Relaxed structures from a DFT study of an O vacancy holding one H in amorphous In-Ga-Zn oxide (In:Ga:Zn = 1:4:1)

They can include metastable forms and reference structures, such as a clean host or a free molecule. Learned potentials proposed many of the starting structures, and made any amorphous part.

A periodic cell (Ga48In12O102Zn12), relaxed in r2SCAN:
174
Lattice="12.8658 0 0 0 12.8658 0 0 0 12.8658" pbc="T T T"
O 8.406 7.807 0.001
O 10.243 1.84 0.133
Zn 8.332 9.989 0.281
O 9.237 11.927 0.409
O 12.587 3.631 0.499
Ga 9.767 6.587 0.468
O 7.328 1.954 0.552
In 6.478 7.179 0.641
Ga 4.055 11.576 0.646
Ga 8.791 0.818 0.678
Zn 4.608 4.616 0.721
O 4.104 0.745 0.806
Ga 7.941 3.881 0.799
O 1.812 7.136 0.774
O 0.148 9.449 0.798
O 6.414 9.407 0.846
O 9.658 4.715 0.931
O 11.545 7.056 0.885
O 2.201 11.759 1.052
Zn 12.263 5.33 1.268
Ga 5.704 1.522 1.41
Ga 11.487 2.392 1.36
In 1.974 1.028 1.488
O 6.624 5.158 1.488
O 12.724 1.086 1.82
O 3.083 4.622 1.939
O 9.16 9.904 2.04
O 5.265 3.067 2.285
Ga 2.034 6.068 2.259
O 9.168 6.814 2.309
Ga 9.817 11.613 2.33
O 4.391 10.953 2.443
O 9.307 0.563 2.516
Ga 5.689 9.607 2.511
Ga 12.506 9.675 2.48
O 5.537 7.766 2.619
O 11.695 11.36 2.594
O 8.105 3.356 2.712
O 6.332 0.475 2.813
O 0.403 5.545 2.907
O 10.995 3.163 2.954
Ga 9.57 8.406 2.97
Zn 2.502 10.979 2.952
In 9.553 4.888 3.134
O 2.35 2.207 3.156
Ga 12.708 12.756 3.203
Ga 3.745 3.463 3.324
Ga 6.494 4.281 3.289
O 1.227 9.66 3.443
O 11.305 8.71 3.527
O 1.631 12.62 3.605
O 2.859 7.039 3.662
In 8.028 1.487 3.902
Ga 4.668 6.745 3.876
O 6.475 10.572 3.938
O 4.856 4.935 4.022
Ga 5.611 12.228 4.097
O 9.471 11.389 4.329
O 7.666 5.469 4.361
O 8.42 8.554 4.45
Ga 11.255 2.253 4.539
Ga 2.733 0.982 4.61
Ga 1.926 8.372 4.563
O 11.778 0.451 4.674
O 10.61 5.706 4.705
O 4.17 2.187 4.789
O 6.824 2.997 4.941
In 12.74 5.467 4.937
Ga 8.048 10.331 4.863
O 3.948 12.281 4.989
Ga 7.457 7.13 5.101
O 0.408 7.564 5.191
O 9.588 2.087 5.286
O 12.496 3.312 5.338
O 5.632 7.452 5.325
Ga 11.81 8.698 5.297
O 6.703 0.298 5.428
O 3.28 9.233 5.407
Ga 10.851 11.867 5.476
O 12.105 10.486 5.747
Ga 5.653 1.869 5.784
O 1.755 4.821 5.968
Zn 7.614 4.328 6.085
O 1.913 1.483 6.27
Ga 3.47 10.923 6.256
Ga 1.062 3.133 6.437
Ga 10.123 5.916 6.5
O 8.386 6.867 6.714
O 10.783 8.054 6.663
Ga 4.674 8.309 6.703
O 8.048 10.458 6.664
O 1.733 11.493 6.684
O 11.911 5.734 7.021
O 10.174 12.447 7.048
Ga 9.636 2.452 7.132
O 9.29 4.293 7.07
O 4.921 10.134 7.057
Zn 8.104 12.503 7.13
O 6.317 5.003 7.355
Zn 9.327 9 7.408
Ga 0.37 10.425 7.363
O 5.19 2.089 7.547
Ga 2.465 5.661 7.451
O 3.301 7.307 7.452
O 0.744 8.66 7.638
Ga 1.963 0.255 7.68
O 8.216 1.518 7.808
Ga 12.449 7.241 7.914
O 11.19 1.954 7.968
Ga 7.088 6.529 8.11
O 5.954 7.956 8.082
O 0.765 3.387 8.246
O 3.437 4.219 8.186
O 3.662 12.409 8.161
Ga 5.35 3.895 8.45
In 6.551 10.055 8.43
Ga 5.233 0.526 8.533
O 6.677 12.227 8.479
Ga 11.35 12.715 8.485
O 0.39 0.255 8.601
O 11.909 10.823 8.553
O 1.254 6.39 8.731
Ga 2.267 8.178 8.885
O 8.372 9.224 8.976
Ga 11.964 3.188 9.069
O 2.398 9.985 9.064
Ga 2.289 3.311 9.304
O 11.563 7.733 9.454
Ga 7.982 1.69 9.646
O 6.558 2.904 9.645
O 8.099 6.361 9.587
O 2.602 1.575 9.671
O 11.2 4.723 9.672
Ga 3.546 11.187 9.723
O 5.24 5.038 10.001
O 9.411 2.745 10.132
O 5.244 10.592 10.114
O 10.588 12.788 10.142
O 5.24 0.584 10.369
In 9.084 4.74 10.395
In 11.927 9.804 10.403
O 3.106 7.422 10.485
Ga 11.617 6.281 10.57
Zn 4.986 6.811 10.62
In 0.873 0.356 10.655
O 12.486 2.263 10.683
Zn 1.772 6.058 10.712
In 8.524 8.209 10.758
O 7.997 0.375 10.942
O 1.927 4.134 10.912
Ga 6.498 12.148 10.948
Zn 10.597 1.558 11.132
O 2.756 12.118 11.13
Ga 6.035 3.839 11.157
Zn 9.408 11.558 11.153
O 6.221 8.109 11.297
O 0.71 8.763 11.275
O 10.087 9.688 11.307
O 9.999 6.366 11.444
O 7.532 10.536 11.359
O 12.855 11.533 11.394
In 3.743 1.351 11.557
O 0.136 6.108 11.729
Ga 0.71 3.207 11.918
O 7.595 4.418 11.908
Ga 5.676 9.809 11.9
O 4.804 3.088 12.276
In 1.527 10.482 12.306
O 1.712 1.661 12.356
Zn 3.309 7.809 12.579
O 3.699 9.742 12.594
O 5.584 11.696 12.553
O 4.667 6.399 12.738
Ga 0.195 7.751 12.828

A periodic cell (Ga48HIn12O101Zn12, charge +1), relaxed in r2SCAN:
174
Lattice="12.8658 0 0 0 12.8658 0 0 0 12.8658" pbc="T T T"
O 10.189 1.864 0.082
Ga 0.192 7.511 0.075
Zn 8.411 9.906 0.253
O 12.595 3.591 0.418
O 9.236 11.971 0.382
O 7.29 1.962 0.517
Ga 9.806 6.521 0.492
In 6.492 7.151 0.634
O 0.049 9.299 0.583
Ga 4.041 11.502 0.645
O 4.093 0.699 0.731
Ga 8.765 0.839 0.726
Zn 4.577 4.649 0.712
Ga 7.873 3.844 0.766
O 1.866 7.183 0.805
O 6.45 9.412 0.837
O 9.551 4.68 0.911
O 11.62 6.758 0.978
O 2.155 11.704 1.02
In 1.965 0.971 1.339
Ga 11.489 2.32 1.266
Ga 5.662 1.52 1.4
O 6.572 5.092 1.467
Zn 12.276 5.053 1.63
O 12.741 1.039 1.74
O 3.02 4.73 1.906
O 9.353 9.859 1.909
Ga 9.904 11.601 2.245
O 5.162 3.011 2.342
O 9.207 6.813 2.331
Ga 12.545 9.606 2.341
Ga 2.079 6.226 2.352
O 4.344 10.911 2.44
O 9.438 0.586 2.493
Ga 5.697 9.602 2.496
O 11.808 11.325 2.469
O 5.56 7.765 2.588
O 6.445 0.431 2.652
O 8.066 3.303 2.727
O 11.117 3.291 2.809
O 2.401 2.148 2.939
Zn 2.451 10.914 2.926
Ga 9.614 8.423 2.977
In 9.484 4.872 3.13
O 0.498 5.647 3.067
Ga 12.772 12.724 3.156
Ga 3.606 3.61 3.27
Ga 6.443 4.231 3.262
O 1.235 9.521 3.341
O 11.385 8.68 3.48
O 1.683 12.576 3.646
O 2.94 7.204 3.706
In 8.054 1.442 3.882
O 4.872 5.008 3.938
Ga 4.739 6.801 3.916
O 6.451 10.539 3.917
Ga 5.81 12.3 4.059
O 9.581 11.263 4.202
Ga 11.28 2.355 4.418
O 7.668 5.381 4.372
O 8.447 8.6 4.412
O 11.765 0.543 4.521
Ga 2.653 1.132 4.51
O 10.568 5.653 4.727
Ga 1.988 8.421 4.745
O 4.412 0.375 4.902
O 6.599 2.837 4.907
Ga 8.051 10.416 4.864
O 3.541 2.876 5.003
In 12.685 5.607 5.046
Ga 7.609 7.103 5.059
O 9.612 2.206 5.178
Ga 11.843 8.927 5.236
O 7.267 12.794 5.154
O 12.47 3.389 5.292
O 5.802 7.474 5.307
Ga 10.804 12.017 5.344
O 0.416 7.731 5.417
H 2.885 9.548 5.398
Ga 5.078 2.079 5.592
O 12.13 10.731 5.68
Zn 7.517 4.161 6.04
O 1.639 4.92 5.972
O 1.75 1.429 6.202
Ga 1.097 3.177 6.305
Ga 10.052 5.768 6.523
O 3.246 7.266 6.619
O 8.443 6.783 6.696
O 10.884 8.394 6.681
O 8.119 10.457 6.677
O 1.738 11.454 6.726
Ga 4.865 7.995 6.82
O 4.919 9.868 6.854
O 10.072 12.616 6.886
Zn 8.009 12.567 6.964
Ga 9.611 2.374 7.05
O 9.214 4.194 7.071
O 11.809 5.907 7.083
Ga 3.279 10.584 7.196
O 6.322 4.959 7.337
O 5.018 2.113 7.44
Ga 2.432 5.822 7.358
Ga 0.106 10.748 7.414
Ga 1.922 0.296 7.664
Zn 9.705 9.577 7.664
O 8.134 1.559 7.751
Ga 12.313 7.567 7.766
O 0.634 9.045 7.942
O 11.129 1.894 7.986
O 0.665 3.398 8.116
O 3.357 4.304 8.142
Ga 7.218 6.424 8.098
O 3.683 12.318 8.086
O 5.94 7.761 8.28
In 6.606 10.024 8.3
O 6.589 12.206 8.274
Ga 5.229 0.548 8.372
Ga 5.255 3.917 8.401
O 11.334 10.74 8.441
O 0.233 12.653 8.441
Ga 11.101 12.752 8.437
O 1.345 6.648 8.661
O 2.942 9.929 8.926
Ga 11.921 3.183 9.006
O 8.373 9.194 8.959
Ga 2.198 3.251 9.116
O 2.333 1.429 9.306
O 11.49 7.8 9.422
Ga 1.886 8.45 9.373
Ga 7.88 1.754 9.57
O 6.302 2.776 9.625
O 8.17 6.315 9.608
O 11.229 4.688 9.72
O 5.218 5.08 9.939
Ga 3.747 11.36 9.863
O 9.323 2.762 10.089
O 5.398 10.579 10.077
O 10.498 12.787 10.149
O 4.995 0.368 10.226
In 11.824 9.824 10.355
In 0.748 0.298 10.53
In 9.136 4.742 10.507
Ga 11.651 6.32 10.468
Zn 5.045 6.91 10.46
O 3.129 7.444 10.527
O 12.443 2.191 10.594
Zn 1.905 5.963 10.554
In 8.536 8.177 10.742
O 7.864 0.414 10.821
O 1.875 4.048 10.752
O 0.871 8.981 10.871
Ga 6.485 12.107 10.906
Zn 10.493 1.576 11.086
Ga 5.958 3.872 11.106
O 2.635 12.108 11.093
Zn 9.381 11.557 11.202
O 6.273 8.108 11.296
O 10.061 9.656 11.369
O 7.581 10.56 11.409
O 12.754 11.523 11.37
In 3.746 1.339 11.541
O 0.255 6.29 11.54
O 10.1 6.368 11.468
Ga 0.674 3.161 11.817
O 7.53 4.385 11.861
Ga 5.758 9.797 11.909
O 1.718 1.627 12.194
O 4.729 3.101 12.233
In 1.485 10.48 12.254
O 3.685 9.751 12.542
O 5.527 11.679 12.484
Zn 3.362 7.793 12.558
O 4.701 6.39 12.704
O 8.424 7.718 12.858

A periodic cell (Ga48HIn12O101Zn12, charge +1), relaxed in HSE06:
174
Lattice="12.8658 0 0 0 12.8658 0 0 0 12.8658" pbc="T T T"
O 10.209 1.842 0.091
Ga 0.174 7.488 0.114
Zn 8.406 9.909 0.261
O 12.609 3.578 0.418
O 9.228 11.975 0.394
O 7.301 1.961 0.531
Ga 9.797 6.513 0.494
In 6.491 7.164 0.647
O 0.046 9.284 0.578
Ga 4.031 11.481 0.637
O 4.111 0.694 0.726
Ga 8.775 0.843 0.743
Zn 4.581 4.649 0.706
Ga 7.866 3.847 0.767
O 1.848 7.159 0.825
O 6.442 9.411 0.837
O 9.535 4.681 0.928
O 11.61 6.722 0.996
O 2.153 11.714 1.014
In 1.978 0.965 1.328
Ga 11.508 2.308 1.264
Ga 5.671 1.514 1.408
O 6.575 5.099 1.462
O 12.765 1.041 1.745
Zn 12.267 5.02 1.66
O 3.025 4.714 1.903
O 9.339 9.868 1.921
O 5.178 3.014 2.33
O 9.21 6.821 2.332
Ga 12.539 9.622 2.329
Ga 9.9 11.605 2.252
Ga 2.078 6.196 2.362
O 4.338 10.896 2.424
O 9.425 0.582 2.505
Ga 5.698 9.611 2.497
O 11.807 11.338 2.46
O 5.556 7.777 2.585
O 6.448 0.442 2.667
O 8.066 3.312 2.737
O 11.122 3.283 2.799
O 2.439 2.117 2.924
Zn 2.455 10.928 2.928
Ga 9.611 8.43 2.977
In 9.473 4.881 3.126
O 0.508 5.614 3.083
Ga 12.78 12.727 3.156
Ga 3.622 3.593 3.256
Ga 6.446 4.237 3.258
O 1.231 9.53 3.313
O 11.378 8.704 3.471
O 2.939 7.194 3.694
O 1.68 12.573 3.666
In 8.057 1.457 3.886
O 4.875 5.012 3.916
Ga 4.737 6.802 3.905
O 6.457 10.555 3.912
Ga 5.831 12.315 4.077
O 9.587 11.264 4.21
Ga 11.282 2.359 4.413
O 7.667 5.389 4.366
O 8.442 8.6 4.408
O 11.764 0.545 4.51
Ga 2.664 1.128 4.51
O 10.58 5.621 4.715
Ga 1.973 8.423 4.703
O 4.424 0.379 4.907
O 6.596 2.842 4.91
Ga 8.057 10.414 4.859
O 3.548 2.872 4.987
In 12.694 5.604 5.053
Ga 7.607 7.106 5.059
O 9.623 2.191 5.179
Ga 11.846 8.933 5.225
O 7.284 12.813 5.152
O 12.473 3.384 5.29
O 5.802 7.475 5.287
Ga 10.811 12.023 5.345
O 0.408 7.731 5.371
H 2.887 9.527 5.371
Ga 5.079 2.085 5.596
O 12.132 10.733 5.678
Zn 7.508 4.175 6.04
O 1.628 4.912 5.998
O 1.764 1.434 6.204
Ga 1.084 3.172 6.316
Ga 10.052 5.746 6.503
O 3.275 7.239 6.627
O 8.453 6.766 6.682
O 10.884 8.424 6.673
O 8.114 10.46 6.668
O 1.733 11.447 6.743
Ga 4.872 8.004 6.799
O 4.901 9.875 6.838
O 10.091 12.605 6.894
Ga 9.617 2.367 7.047
Zn 8.011 12.569 6.965
O 9.217 4.181 7.052
O 11.8 5.934 7.064
Ga 3.275 10.587 7.21
O 5.025 2.111 7.44
O 6.332 4.967 7.355
Ga 2.443 5.818 7.367
Ga 0.105 10.73 7.409
Ga 1.912 0.296 7.665
Zn 9.702 9.595 7.673
O 8.153 1.55 7.76
Ga 12.279 7.589 7.766
O 0.638 9.025 7.914
O 11.124 1.901 8
O 0.66 3.39 8.124
Ga 7.23 6.439 8.097
O 3.669 12.316 8.098
O 3.362 4.299 8.163
O 5.991 7.804 8.218
In 6.602 10.027 8.28
O 6.569 12.202 8.252
Ga 5.216 0.544 8.371
Ga 5.26 3.924 8.408
O 0.234 12.663 8.449
Ga 11.112 12.754 8.445
O 11.357 10.74 8.454
O 1.369 6.646 8.671
O 2.949 9.914 8.925
Ga 11.922 3.183 9.02
O 8.368 9.229 8.972
Ga 2.193 3.249 9.121
O 2.323 1.429 9.3
O 11.488 7.807 9.428
Ga 1.881 8.444 9.371
Ga 7.887 1.754 9.569
O 6.31 2.776 9.614
O 8.185 6.331 9.604
O 11.227 4.693 9.718
Ga 3.742 11.346 9.864
O 5.238 5.077 9.95
O 9.314 2.773 10.108
O 5.402 10.587 10.066
O 10.487 12.788 10.144
O 4.991 0.379 10.224
In 11.819 9.839 10.368
In 0.764 0.297 10.524
In 9.129 4.75 10.504
Ga 11.634 6.327 10.47
O 12.451 2.184 10.601
Zn 1.874 5.966 10.556
Zn 5.008 6.87 10.561
O 3.107 7.444 10.563
In 8.512 8.195 10.739
O 7.848 0.404 10.802
O 1.858 4.048 10.751
O 0.867 9.034 10.833
Ga 6.472 12.104 10.895
Zn 10.495 1.578 11.085
Ga 5.971 3.852 11.099
O 2.636 12.104 11.086
Zn 9.37 11.563 11.207
O 6.266 8.112 11.294
O 10.054 9.658 11.359
O 7.572 10.561 11.419
O 12.757 11.545 11.376
O 0.234 6.333 11.538
O 10.095 6.348 11.479
In 3.763 1.327 11.556
Ga 0.685 3.144 11.821
O 7.535 4.367 11.857
Ga 5.769 9.799 11.902
O 1.742 1.623 12.193
O 4.728 3.101 12.217
In 1.471 10.488 12.249
O 3.652 9.757 12.545
O 5.505 11.666 12.464
Zn 3.332 7.804 12.584
O 4.703 6.412 12.721
O 8.415 7.709 12.85

A periodic cell (Ga48In12O102Zn12), relaxed in r2SCAN:
174
Lattice="12.8658 0 0 0 12.8658 0 0 0 12.8658" pbc="T T T"
O 10.2 1.844 0.067
Ga 0.214 7.454 0.128
Zn 8.329 9.917 0.268
O 12.606 3.589 0.389
O 9.213 11.941 0.374
O 7.291 1.944 0.546
Ga 9.809 6.524 0.47
O 0.09 9.259 0.54
In 6.486 7.143 0.646
Ga 8.761 0.824 0.663
Ga 3.997 11.407 0.734
O 4.113 0.721 0.825
Ga 7.888 3.852 0.789
Zn 4.603 4.602 0.768
O 1.883 7.059 0.804
O 9.585 4.682 0.891
O 6.417 9.379 0.855
O 2.172 11.742 0.884
O 11.624 6.718 0.984
Ga 11.504 2.318 1.238
Ga 5.694 1.491 1.446
In 1.998 0.922 1.453
O 6.63 5.123 1.517
Zn 12.271 5.015 1.638
O 12.739 1.04 1.705
O 3.07 4.604 1.979
O 9.218 9.88 1.973
Ga 9.847 11.603 2.243
O 5.258 3.037 2.316
O 9.225 6.823 2.305
Ga 12.639 9.649 2.306
Ga 2.124 6.098 2.351
O 11.744 11.305 2.419
O 9.372 0.586 2.467
O 4.388 10.861 2.489
Ga 5.727 9.563 2.551
O 8.121 3.318 2.702
O 5.634 7.73 2.688
O 6.391 0.426 2.785
O 11.135 3.282 2.795
Ga 9.652 8.421 2.946
O 2.375 2.161 3.081
In 9.518 4.893 3.11
O 0.511 5.59 3.061
Ga 12.729 12.691 3.092
Ga 3.73 3.473 3.346
Ga 6.495 4.263 3.298
O 1.265 9.563 3.337
O 11.412 8.72 3.422
O 1.623 12.581 3.531
O 2.95 7.12 3.68
Zn 2.727 10.937 3.705
In 8.022 1.461 3.854
O 6.537 10.571 3.939
O 4.885 4.954 4.027
Ga 4.741 6.767 3.997
Ga 5.604 12.199 4.069
O 9.474 11.402 4.229
O 7.724 5.428 4.348
Ga 11.263 2.331 4.397
O 11.756 0.529 4.48
O 8.547 8.566 4.453
Ga 2.729 0.993 4.559
O 10.598 5.678 4.71
Ga 1.975 8.367 4.652
O 3.939 12.409 4.809
O 4.045 2.355 4.883
O 6.802 2.973 4.902
Ga 8.099 10.319 4.88
In 12.717 5.58 5.036
Ga 7.627 7.11 5.074
O 9.602 2.122 5.172
Ga 11.861 8.918 5.189
O 3.116 9.654 5.229
O 12.382 3.38 5.349
Ga 10.791 12.042 5.347
O 6.671 0.326 5.412
O 5.841 7.459 5.363
O 0.413 7.696 5.366
O 12.097 10.73 5.645
Ga 5.577 1.891 5.73
O 1.682 4.825 5.933
Zn 7.627 4.262 6.065
O 1.805 1.47 6.203
Ga 1.012 3.136 6.339
Ga 10.094 5.785 6.512
O 3.333 7.176 6.54
O 10.862 8.391 6.623
O 8.456 6.754 6.712
O 8.154 10.583 6.669
O 1.704 11.53 6.743
Ga 4.864 8.074 6.831
Ga 3.342 10.588 6.835
O 5.117 9.913 6.911
O 10.072 12.667 6.884
Ga 9.636 2.348 7.047
Zn 7.965 12.598 7.002
O 9.312 4.184 7.059
O 11.847 5.91 7.072
Ga 2.491 5.773 7.307
O 6.371 4.942 7.357
Ga 0.122 10.755 7.369
O 5.136 2.084 7.511
Ga 1.944 0.307 7.673
Ga 12.29 7.588 7.725
Zn 9.736 9.614 7.662
O 8.155 1.568 7.786
O 0.617 9.027 7.833
O 11.154 1.908 7.999
O 3.727 12.297 8.037
O 0.666 3.419 8.145
O 3.395 4.261 8.12
Ga 7.214 6.427 8.116
O 5.874 7.694 8.344
Ga 5.303 3.905 8.425
In 6.617 10.067 8.378
O 11.347 10.749 8.403
O 6.657 12.236 8.438
Ga 11.124 12.771 8.431
Ga 5.22 0.516 8.459
O 0.22 12.695 8.462
O 1.408 6.628 8.604
O 3.025 9.789 8.614
O 8.364 9.14 8.898
Ga 11.928 3.19 9.042
Ga 2.226 3.243 9.113
Ga 1.913 8.437 9.242
O 2.351 1.424 9.281
O 11.487 7.82 9.386
Ga 7.899 1.739 9.628
O 8.168 6.313 9.626
O 6.402 2.862 9.669
O 11.234 4.705 9.731
Ga 3.649 11.18 9.665
O 5.196 5.104 9.941
O 9.356 2.755 10.119
O 5.327 10.581 10.098
O 10.442 12.78 10.111
O 5.061 0.476 10.301
Zn 5.059 7.007 10.253
In 11.836 9.858 10.34
Ga 11.651 6.352 10.449
In 0.785 0.275 10.531
In 9.137 4.736 10.526
Zn 1.926 5.972 10.514
O 3.143 7.463 10.497
O 12.47 2.177 10.609
O 1.881 4.052 10.744
In 8.509 8.19 10.74
O 0.933 9.108 10.695
O 7.863 0.421 10.923
O 2.613 11.996 10.911
Ga 6.434 12.126 10.955
Zn 10.539 1.547 11.08
Ga 5.948 3.931 11.133
Zn 9.336 11.554 11.179
O 6.245 8.105 11.3
O 10.043 9.67 11.304
O 7.53 10.555 11.392
O 12.71 11.551 11.403
O 0.276 6.383 11.486
O 10.106 6.389 11.456
In 3.784 1.303 11.636
Ga 0.733 3.118 11.829
O 7.535 4.411 11.897
Ga 5.666 9.781 11.925
O 1.76 1.585 12.227
O 4.735 3.116 12.241
In 1.501 10.486 12.206
Zn 3.375 7.721 12.542
O 5.471 11.667 12.535
O 3.705 9.674 12.561
O 4.701 6.349 12.796
O 8.424 7.735 12.853

A periodic cell (Ga48In12O102Zn12), relaxed in HSE06:
174
Lattice="12.8658 0 0 0 12.8658 0 0 0 12.8658" pbc="T T T"
O 10.224 1.826 0.08
Ga 0.218 7.448 0.131
Zn 8.323 9.921 0.272
O 12.631 3.579 0.384
O 9.204 11.953 0.387
Ga 9.816 6.52 0.471
O 0.096 9.254 0.537
O 7.307 1.951 0.565
Ga 8.778 0.836 0.692
In 6.495 7.154 0.66
Ga 3.989 11.358 0.72
O 4.136 0.747 0.825
Ga 7.887 3.86 0.793
Zn 4.613 4.622 0.779
O 1.879 7.049 0.814
O 9.579 4.686 0.907
O 6.417 9.375 0.857
O 2.183 11.748 0.851
O 11.635 6.703 0.98
Ga 11.531 2.316 1.235
In 2.02 0.907 1.446
Ga 5.71 1.497 1.466
O 6.645 5.134 1.521
Zn 12.291 5.006 1.64
O 12.768 1.043 1.699
O 3.084 4.609 1.992
O 9.215 9.888 1.975
Ga 9.848 11.605 2.247
O 5.279 3.045 2.324
O 9.251 6.833 2.305
Ga 12.636 9.664 2.294
Ga 2.13 6.095 2.36
O 11.747 11.32 2.406
O 9.362 0.58 2.488
O 4.378 10.834 2.471
Ga 5.729 9.567 2.553
O 8.128 3.331 2.715
O 5.645 7.74 2.701
O 6.41 0.439 2.798
O 11.14 3.271 2.788
Ga 9.65 8.434 2.948
O 2.413 2.147 3.056
In 9.52 4.902 3.102
O 0.525 5.575 3.071
Ga 12.735 12.699 3.084
Ga 3.749 3.472 3.342
Ga 6.505 4.278 3.299
O 1.265 9.581 3.314
O 11.406 8.749 3.417
O 1.625 12.588 3.52
O 2.956 7.131 3.674
Zn 2.741 10.95 3.711
In 8.024 1.486 3.858
O 6.541 10.586 3.933
O 4.896 4.966 4.019
Ga 4.745 6.776 4.001
Ga 5.627 12.219 4.08
O 9.49 11.39 4.233
O 7.736 5.437 4.346
Ga 11.263 2.334 4.393
O 8.539 8.57 4.449
O 11.757 0.532 4.466
Ga 2.736 1.001 4.544
Ga 1.96 8.382 4.612
O 10.611 5.648 4.7
O 3.949 12.429 4.764
O 4.042 2.37 4.889
O 6.802 2.978 4.906
Ga 8.103 10.325 4.872
In 12.727 5.585 5.039
Ga 7.633 7.112 5.08
O 9.611 2.102 5.176
Ga 11.862 8.934 5.181
O 3.089 9.654 5.235
O 12.384 3.378 5.343
O 0.404 7.708 5.324
Ga 10.796 12.054 5.347
O 6.669 0.347 5.413
O 5.851 7.457 5.365
Ga 5.573 1.906 5.734
O 12.095 10.739 5.653
O 1.669 4.82 5.952
Zn 7.625 4.271 6.063
O 1.801 1.461 6.188
Ga 1.006 3.127 6.335
Ga 10.094 5.755 6.492
O 3.363 7.138 6.544
O 10.846 8.432 6.611
O 8.464 6.732 6.708
O 8.137 10.598 6.658
Ga 4.878 8.042 6.843
O 1.693 11.505 6.767
O 5.094 9.882 6.93
Ga 3.313 10.538 6.859
O 10.081 12.662 6.889
Ga 9.639 2.334 7.048
O 9.318 4.166 7.04
Zn 7.948 12.609 7.009
O 11.835 5.947 7.054
Ga 2.498 5.762 7.316
O 6.389 4.931 7.376
Ga 0.105 10.741 7.378
O 5.138 2.077 7.515
Ga 1.928 0.293 7.656
Ga 12.221 7.623 7.723
Zn 9.712 9.643 7.666
O 8.165 1.566 7.8
O 0.596 9.007 7.83
O 11.143 1.908 8.017
O 3.712 12.277 8.037
O 0.662 3.406 8.139
O 3.399 4.247 8.133
Ga 7.231 6.418 8.126
O 5.888 7.673 8.346
Ga 5.303 3.905 8.431
In 6.599 10.085 8.369
O 11.342 10.743 8.419
O 6.625 12.238 8.428
Ga 11.119 12.77 8.441
Ga 5.186 0.509 8.464
O 0.204 12.689 8.454
O 1.445 6.611 8.624
O 3.01 9.757 8.623
O 8.334 9.164 8.899
Ga 2.219 3.224 9.103
Ga 11.935 3.182 9.051
O 2.327 1.406 9.246
Ga 1.891 8.413 9.256
O 11.474 7.816 9.401
Ga 7.89 1.749 9.633
O 8.197 6.323 9.629
O 6.384 2.857 9.676
O 11.239 4.699 9.725
Ga 3.635 11.16 9.657
O 5.218 5.118 9.933
O 9.338 2.765 10.144
O 5.32 10.588 10.091
O 10.416 12.785 10.108
Zn 5.05 7.022 10.246
O 5.019 0.477 10.307
In 11.818 9.863 10.351
In 0.802 0.262 10.51
In 9.145 4.744 10.536
Zn 1.929 5.953 10.516
Ga 11.653 6.343 10.452
O 3.135 7.46 10.522
O 12.48 2.162 10.611
O 1.883 4.027 10.736
In 8.478 8.21 10.737
O 0.909 9.118 10.688
O 7.827 0.418 10.903
O 2.574 11.947 10.882
Ga 6.406 12.127 10.951
Zn 10.536 1.549 11.08
Ga 5.962 3.953 11.127
Zn 9.313 11.565 11.187
O 6.248 8.115 11.292
O 10.022 9.673 11.291
O 7.513 10.562 11.401
O 12.699 11.561 11.387
O 0.28 6.398 11.479
O 10.124 6.359 11.472
In 3.825 1.348 11.675
Ga 0.749 3.091 11.827
O 7.546 4.407 11.897
Ga 5.67 9.782 11.922
O 1.794 1.574 12.216
O 4.745 3.158 12.236
In 1.477 10.498 12.189
O 5.454 11.662 12.529
Zn 3.373 7.717 12.553
O 3.71 9.667 12.556
O 4.721 6.372 12.822
O 8.422 7.72 12.842
